Relaxed surfaces of TiTa3S6 (P6322)

Miller indices refer to the conventional cell with roughly a = 5.7 Å, c = 12.4 Å. A slab's termination, or an adsorbate's site, needn't be the most stable one. Unless it was free, the lattice is the bulk crystal's, which may come from another functional.

A (0001) slab (24 S, 12 Ta and 4 Ti atoms, net moment 4.1 μB), relaxed in r2SCAN:
40
Lattice="5.7751 0 0 0 10.0028 0 0 0 27.3893" pbc="T T F"
Ti 0.012 6.667 8.058
S 3.839 0.029 9.025
S 3.845 3.297 9.015
S 0.986 4.861 8.989
S 3.713 6.676 8.958
S 0.982 8.474 8.998
S 0.964 1.665 9.051
Ta 4.776 4.983 10.546
Ta 1.944 0.035 10.614
Ta 4.811 1.672 10.591
Ta 1.943 3.296 10.603
Ta 1.86 6.667 10.563
Ta 4.772 8.355 10.566
S 0.928 5.004 12.129
S 3.819 6.653 12.102
S 0.92 8.324 12.139
S 3.866 0.022 12.172
S 0.958 1.667 12.193
S 3.853 3.345 12.162
Ti 2.875 8.342 13.636
Ti 0.013 3.341 13.754
S 4.797 5.023 15.217
S 1.929 6.668 15.196
S 4.809 8.346 15.227
S 1.96 0.003 15.26
S 4.844 1.652 15.287
S 1.968 3.323 15.251
Ta 1.028 1.666 16.827
Ta 3.891 3.354 16.823
Ta 0.944 5.036 16.775
Ta 3.851 6.673 16.798
Ta 0.945 8.298 16.787
Ta 3.886 9.985 16.844
S 1.924 6.666 18.338
S 4.95 1.675 18.431
S 1.905 3.473 18.392
S 4.824 5.031 18.364
S 4.818 8.299 18.374
S 1.901 9.863 18.4
Ti 2.876 1.666 19.332

A (0001) slab with H added as an adsorbate (1 H, 48 S, 24 Ta and 8 Ti atoms, net moment 7.2 μB), relaxed in r2SCAN with the first 42 atoms held:
81
Lattice="5.7751 10.0028 0 -5.7751 10.0028 0 0 0 27.3893" pbc="T T F"
Ti 0.012 6.667 6.808
Ti 0.012 16.67 6.808
S 0.986 4.861 7.739
S -2.062 6.676 7.708
S 3.713 6.676 7.708
S -4.793 8.474 7.748
S 0.982 8.474 7.748
S 0.986 14.864 7.739
S -1.936 10.032 7.775
S 3.839 10.032 7.775
S -4.811 11.668 7.801
S 0.964 11.668 7.801
S -1.93 13.3 7.765
S 3.845 13.3 7.765
Ta -0.964 1.672 9.341
Ta -0.999 4.983 9.296
Ta 1.86 6.667 9.313
Ta -1.003 8.355 9.316
Ta 4.772 8.355 9.316
Ta -0.964 11.675 9.341
Ta -0.999 14.986 9.296
Ta 1.86 16.67 9.313
Ta -3.831 10.038 9.364
Ta 1.944 10.038 9.364
Ta -3.832 13.299 9.353
Ta 1.943 13.299 9.353
S 0.958 1.667 10.943
S -1.922 3.345 10.912
S 0.928 5.004 10.879
S -1.956 6.653 10.852
S 3.819 6.653 10.852
S 0.92 8.324 10.889
S -1.909 10.025 10.922
S 3.866 10.025 10.922
S 0.958 11.669 10.943
S -1.922 13.348 10.912
S 0.928 15.007 10.879
S 0.92 18.327 10.889
Ti -2.9 8.342 12.386
Ti 2.875 8.342 12.386
Ti 0.013 3.341 12.504
Ti 0.013 13.344 12.504
S -0.93 1.65 14.038
S -0.972 5.021 13.97
S -3.843 6.669 13.95
S 1.933 6.667 13.951
S -0.962 8.344 13.978
S 4.812 8.35 13.982
S -3.811 10.006 14.011
S 1.963 10.006 14.017
S -0.927 11.653 14.034
S -3.805 13.322 13.999
S 1.967 13.323 14.005
S -0.973 15.028 13.967
Ta 0.95 5.033 15.532
Ta 0.948 8.298 15.542
Ta 0.946 15.037 15.53
Ta 0.95 18.304 15.544
Ta -1.883 3.35 15.576
Ta -1.918 6.672 15.551
Ta -1.883 9.984 15.594
Ta 3.888 9.987 15.601
Ta -4.747 11.667 15.58
Ta 1.027 11.668 15.583
Ta -1.88 13.356 15.572
Ta -1.919 16.676 15.551
S 1.918 3.455 17.136
S -0.948 5.027 17.115
S -3.846 6.666 17.09
S 1.929 6.664 17.091
S -0.955 8.298 17.126
S -3.862 9.877 17.144
S 1.91 13.467 17.146
S -0.949 15.031 17.115
S -0.953 18.302 17.127
S -0.826 1.676 17.182
S 1.905 9.867 17.156
S -0.846 11.678 17.171
Ti -2.901 11.666 18.12
Ti 2.884 11.666 18.11
H -3.008 11.647 19.845

A (0001) slab with OH added as an adsorbate (1 H, 1 O, 48 S, 24 Ta and 8 Ti atoms, net moment 7.2 μB), relaxed in r2SCAN with the first 42 atoms held:
82
Lattice="5.7751 10.0028 0 -5.7751 10.0028 0 0 0 27.3893" pbc="T T F"
Ti 0.012 6.667 6.808
Ti 0.012 16.67 6.808
S 0.986 4.861 7.739
S -2.062 6.676 7.708
S 3.713 6.676 7.708
S -4.793 8.474 7.748
S 0.982 8.474 7.748
S 0.986 14.864 7.739
S -1.936 10.032 7.775
S 3.839 10.032 7.775
S -4.811 11.668 7.801
S 0.964 11.668 7.801
S -1.93 13.3 7.765
S 3.845 13.3 7.765
Ta -0.964 1.672 9.341
Ta -0.999 4.983 9.296
Ta 1.86 6.667 9.313
Ta -1.003 8.355 9.316
Ta 4.772 8.355 9.316
Ta -0.964 11.675 9.341
Ta -0.999 14.986 9.296
Ta 1.86 16.67 9.313
Ta -3.831 10.038 9.364
Ta 1.944 10.038 9.364
Ta -3.832 13.299 9.353
Ta 1.943 13.299 9.353
S 0.958 1.667 10.943
S -1.922 3.345 10.912
S 0.928 5.004 10.879
S -1.956 6.653 10.852
S 3.819 6.653 10.852
S 0.92 8.324 10.889
S -1.909 10.025 10.922
S 3.866 10.025 10.922
S 0.958 11.669 10.943
S -1.922 13.348 10.912
S 0.928 15.007 10.879
S 0.92 18.327 10.889
Ti -2.9 8.342 12.386
Ti 2.875 8.342 12.386
Ti 0.013 3.341 12.504
Ti 0.013 13.344 12.504
S -0.925 1.65 14.034
S -0.971 5.023 13.972
S -3.84 6.664 13.953
S 1.935 6.671 13.955
S -0.961 8.35 13.985
S 4.812 8.345 13.983
S -3.812 10.004 14.02
S 1.968 10.005 14.013
S -0.929 11.653 14.038
S -3.809 13.323 14.009
S 1.97 13.323 14
S -0.97 15.023 13.975
Ta 0.948 5.036 15.533
Ta 0.952 15.034 15.54
Ta 0.949 18.297 15.544
Ta -1.88 3.348 15.574
Ta -1.917 6.673 15.555
Ta 0.951 8.301 15.551
Ta -1.885 9.986 15.602
Ta 3.893 9.988 15.598
Ta -4.747 11.666 15.588
Ta 1.03 11.666 15.58
Ta -1.882 13.353 15.578
Ta -1.917 16.674 15.555
S 1.909 3.469 17.15
S -0.948 5.026 17.117
S -3.844 6.662 17.096
S 1.931 6.667 17.096
S -0.952 8.299 17.132
S 1.92 9.891 17.138
S 1.923 13.443 17.128
S -0.947 15.029 17.121
S -0.953 18.301 17.129
S -0.847 1.676 17.167
S -3.871 9.86 17.16
S -0.823 11.679 17.182
Ti -2.892 11.664 18.091
Ti 2.886 11.666 18.167
O 2.845 11.666 19.942
H 2.86 11.668 20.897

A (0001) slab (48 S, 24 Ta and 8 Ti atoms, net moment 8.2 μB), relaxed in r2SCAN with the first 42 atoms held:
80
Lattice="5.7751 10.0028 0 -5.7751 10.0028 0 0 0 27.3893" pbc="T T F"
Ti 0.012 6.667 6.808
Ti 0.012 16.67 6.808
S 0.986 4.861 7.739
S -2.062 6.676 7.708
S 3.713 6.676 7.708
S -4.793 8.474 7.748
S 0.982 8.474 7.748
S 0.986 14.864 7.739
S -1.936 10.032 7.775
S 3.839 10.032 7.775
S -4.811 11.668 7.801
S 0.964 11.668 7.801
S -1.93 13.3 7.765
S 3.845 13.3 7.765
Ta -0.964 1.672 9.341
Ta -0.999 4.983 9.296
Ta 1.86 6.667 9.313
Ta -1.003 8.355 9.316
Ta 4.772 8.355 9.316
Ta -0.964 11.675 9.341
Ta -0.999 14.986 9.296
Ta 1.86 16.67 9.313
Ta -3.831 10.038 9.364
Ta 1.944 10.038 9.364
Ta -3.832 13.299 9.353
Ta 1.943 13.299 9.353
S 0.958 1.667 10.943
S -1.922 3.345 10.912
S 0.928 5.004 10.879
S -1.956 6.653 10.852
S 3.819 6.653 10.852
S 0.92 8.324 10.889
S -1.909 10.025 10.922
S 3.866 10.025 10.922
S 0.958 11.669 10.943
S -1.922 13.348 10.912
S 0.928 15.007 10.879
S 0.92 18.327 10.889
Ti -2.9 8.342 12.386
Ti 2.875 8.342 12.386
Ti 0.013 3.341 12.504
Ti 0.013 13.344 12.504
S -3.843 6.667 13.944
S 1.932 6.668 13.945
S -0.927 1.652 14.035
S -0.975 5.026 13.963
S -0.963 8.349 13.975
S 4.812 8.348 13.974
S -3.812 10.007 14.009
S 1.963 10.007 14.007
S -0.929 11.656 14.035
S -3.805 13.326 13.999
S 1.97 13.327 13.997
S -0.976 15.028 13.965
Ta 0.947 5.037 15.523
Ta -1.921 6.674 15.545
Ta 0.948 8.299 15.534
Ta 0.946 15.04 15.524
Ta -1.92 16.677 15.546
Ta 0.949 18.302 15.533
Ta -1.881 3.355 15.569
Ta -1.886 9.986 15.593
Ta 3.889 9.985 15.591
Ta -4.743 11.67 15.577
Ta 1.03 11.67 15.574
Ta -1.882 13.358 15.571
S 1.909 3.475 17.141
S -0.949 5.031 17.11
S -3.849 6.667 17.085
S 1.927 6.667 17.085
S -0.954 8.299 17.121
S -3.869 9.862 17.15
S 1.905 9.864 17.148
S 1.911 13.476 17.138
S -0.949 15.034 17.112
S -0.953 18.304 17.121
S -0.822 1.675 17.178
S -0.823 11.679 17.18
Ti -2.897 11.669 18.081
Ti 2.881 11.669 18.081
